Relaxed structures: Bi(0001) on NbC(110) (rock salt structure)

The metal film is strained to fit the substrate, and the learned potential PET-MAD placed it. DFT then relaxed the substrate's upper half and the film's two nearest planes, with the rest of the film rigid.

The interface (36 Bi, 42 C and 42 Nb atoms), relaxed in r2SCAN+rVV10:
120
Lattice="0 4.4753 0 -22.1517 0 0 0 0 31.4753" pbc="T T F"
C -20.57 0 5.5
C -17.405 0 5.5
C -14.24 0 5.5
C -11.076 0 5.5
C -7.911 0 5.5
C -4.747 0 5.5
C -1.582 0 5.5
Nb -20.569 2.238 5.677
Nb -17.405 2.238 5.677
Nb -14.24 2.238 5.677
Nb -11.076 2.238 5.677
Nb -7.911 2.238 5.677
Nb -4.747 2.238 5.677
Nb -1.582 2.238 5.677
Nb -18.987 0 6.979
Nb -15.823 0 6.979
Nb -12.658 0 6.979
Nb -9.494 0 6.979
Nb -6.329 0 6.979
Nb -3.165 0 6.979
Nb 0 0 6.979
C -18.987 2.238 7.043
C -15.822 2.238 7.043
C -12.658 2.238 7.043
C -9.493 2.238 7.043
C -6.329 2.238 7.043
C -3.164 2.238 7.043
C 0 2.238 7.043
C -20.569 0 8.652
C -17.405 0 8.652
C -14.24 0 8.652
C -11.076 0 8.652
C -7.911 0 8.652
C -4.747 0 8.652
C -1.582 0 8.652
Nb -20.569 2.238 8.652
Nb -17.405 2.238 8.652
Nb -14.24 2.238 8.652
Nb -11.076 2.238 8.652
Nb -7.911 2.238 8.652
Nb -4.747 2.238 8.652
Nb -1.582 2.238 8.652
Nb -6.329 0.002 10.244
Nb 0.001 0.005 10.234
C -22.149 2.24 10.212
C -18.983 2.233 10.217
C -15.827 2.231 10.218
C -12.652 2.236 10.22
C -9.498 2.233 10.224
C -6.332 2.24 10.217
C -3.165 2.233 10.213
Nb -18.985 4.468 10.249
Nb -3.162 4.469 10.23
Nb -15.823 4.473 10.264
Nb -12.66 4.471 10.269
Nb -9.497 4.473 10.261
C -7.905 0 11.846
C -1.577 0 11.839
Nb -14.24 2.233 11.829
C -20.572 4.475 11.84
C -4.74 4.472 11.836
Nb -20.554 2.24 11.873
Nb -17.399 2.228 11.874
Nb -11.08 2.226 11.881
Nb -7.927 2.24 11.869
Nb -4.751 2.233 11.877
Nb -1.579 2.237 11.878
C -17.409 4.471 11.854
C -14.249 4.465 11.851
C -11.072 4.469 11.864
Nb -18.981 0.038 13.242
Nb -3.164 0.046 13.217
Nb -22.141 4.429 13.224
Nb -6.333 4.426 13.224
Nb -9.496 0.037 13.254
Nb -15.822 4.437 13.264
Nb -12.671 4.442 13.256
C -18.989 2.19 13.371
C -15.819 2.247 13.405
C -9.487 2.184 13.397
C -3.159 2.153 13.353
C -12.673 2.259 13.408
C -6.321 2.31 13.375
C 0 2.313 13.355
Bi -14.31 1.653 15.424
Bi -7.178 1.278 15.731
Bi -10.844 3.354 15.724
Bi -21.676 1.248 15.833
Bi -17.881 3.361 15.764
Bi -3.356 3.417 15.906
Bi -19.131 1.091 17.489
Bi -12.008 1.086 17.508
Bi -4.671 1.215 17.498
Bi -8.349 3.489 17.488
Bi -0.788 3.465 17.533
Bi -15.383 3.921 17.476
Bi -16.68 1.195 20.014
Bi -9.296 1.195 20.014
Bi -1.912 1.195 20.014
Bi -20.372 3.433 20.014
Bi -12.988 3.433 20.014
Bi -5.604 3.433 20.014
Bi -21.603 1.195 21.627
Bi -14.219 1.195 21.627
Bi -6.835 1.195 21.627
Bi -17.911 3.433 21.627
Bi -10.527 3.433 21.627
Bi -3.143 3.433 21.627
Bi -19.141 1.195 24.025
Bi -11.758 1.195 24.025
Bi -4.374 1.195 24.025
Bi -15.449 3.433 24.025
Bi -8.066 3.433 24.025
Bi -0.682 3.433 24.025
Bi -16.68 1.195 25.638
Bi -9.296 1.195 25.638
Bi -1.912 1.195 25.638
Bi -20.372 3.433 25.638
Bi -12.988 3.433 25.638
Bi -5.604 3.433 25.638

The substrate's slab alone (42 C and 42 Nb atoms), relaxed in r2SCAN+rVV10:
84
Lattice="0 4.4753 0 -22.1517 0 0 0 0 31.4753" pbc="T T F"
C -20.57 0 5.5
C -17.405 0 5.5
C -14.24 0 5.5
C -11.076 0 5.5
C -7.911 0 5.5
C -4.747 0 5.5
C -1.582 0 5.5
Nb -20.569 2.238 5.677
Nb -17.405 2.238 5.677
Nb -14.24 2.238 5.677
Nb -11.076 2.238 5.677
Nb -7.911 2.238 5.677
Nb -4.747 2.238 5.677
Nb -1.582 2.238 5.677
Nb -18.987 0 6.979
Nb -15.823 0 6.979
Nb -12.658 0 6.979
Nb -9.494 0 6.979
Nb -6.329 0 6.979
Nb -3.165 0 6.979
Nb 0 0 6.979
C -18.987 2.238 7.043
C -15.822 2.238 7.043
C -12.658 2.238 7.043
C -9.493 2.238 7.043
C -6.329 2.238 7.043
C -3.164 2.238 7.043
C 0 2.238 7.043
C -20.569 0 8.652
C -17.405 0 8.652
C -14.24 0 8.652
C -11.076 0 8.652
C -7.911 0 8.652
C -4.747 0 8.652
C -1.582 0 8.652
Nb -20.569 2.238 8.652
Nb -17.405 2.238 8.652
Nb -14.24 2.238 8.652
Nb -11.076 2.238 8.652
Nb -7.911 2.238 8.652
Nb -4.747 2.238 8.652
Nb -1.582 2.238 8.652
C -18.987 2.238 10.213
C -15.823 2.238 10.213
C -12.658 2.238 10.213
C -9.494 2.238 10.213
C -6.329 2.238 10.213
C -3.165 2.238 10.213
C 0 2.238 10.213
Nb -18.987 0 10.256
Nb -15.823 0 10.256
Nb -12.658 0 10.256
Nb -9.494 0 10.256
Nb -6.329 0 10.256
Nb -3.165 0 10.256
Nb 0 0 10.256
C -20.57 0 11.854
C -17.405 0 11.854
C -14.241 0 11.854
C -11.076 0 11.854
C -7.912 0 11.854
C -4.747 0 11.854
C -1.583 0 11.854
Nb -20.57 2.238 11.895
Nb -17.405 2.238 11.895
Nb -14.241 2.238 11.895
Nb -11.076 2.238 11.895
Nb -7.912 2.238 11.895
Nb -4.747 2.238 11.895
Nb -1.583 2.238 11.895
Nb -18.988 0.001 13.213
Nb -15.823 0.001 13.213
Nb -12.659 0.001 13.213
Nb -9.494 0.001 13.213
Nb -6.33 0.001 13.213
Nb -3.165 0.001 13.213
Nb 0 0.001 13.213
C -18.987 2.238 13.377
C -15.823 2.238 13.377
C -12.658 2.238 13.377
C -9.494 2.238 13.377
C -6.329 2.238 13.377
C -3.165 2.238 13.377
C 0 2.238 13.377

The strained film alone (36 Bi atoms), relaxed in r2SCAN+rVV10:
36
Lattice="0 4.4753 0 -22.1517 0 0 0 0 31.4753" pbc="T T F"
Bi -21.821 1.347 15.123
Bi -14.437 1.347 15.123
Bi -7.053 1.347 15.123
Bi -18.129 3.585 15.123
Bi -10.745 3.585 15.123
Bi -3.361 3.585 15.123
Bi -19.324 1.348 16.801
Bi -11.94 1.348 16.801
Bi -4.556 1.348 16.801
Bi -15.632 3.586 16.801
Bi -8.248 3.586 16.801
Bi -0.864 3.586 16.801
Bi -16.747 1.341 19.461
Bi -9.363 1.341 19.461
Bi -1.979 1.341 19.461
Bi -20.439 3.579 19.461
Bi -13.055 3.579 19.461
Bi -5.671 3.579 19.461
Bi -21.67 1.341 21.074
Bi -14.286 1.341 21.074
Bi -6.902 1.341 21.074
Bi -17.978 3.579 21.074
Bi -10.594 3.579 21.074
Bi -3.21 3.579 21.074
Bi -19.208 1.341 23.472
Bi -11.824 1.341 23.472
Bi -4.441 1.341 23.472
Bi -15.517 3.579 23.472
Bi -8.133 3.579 23.472
Bi -0.749 3.579 23.472
Bi -16.747 1.341 25.085
Bi -9.363 1.341 25.085
Bi -1.979 1.341 25.085
Bi -20.439 3.579 25.085
Bi -13.055 3.579 25.085
Bi -5.671 3.579 25.085
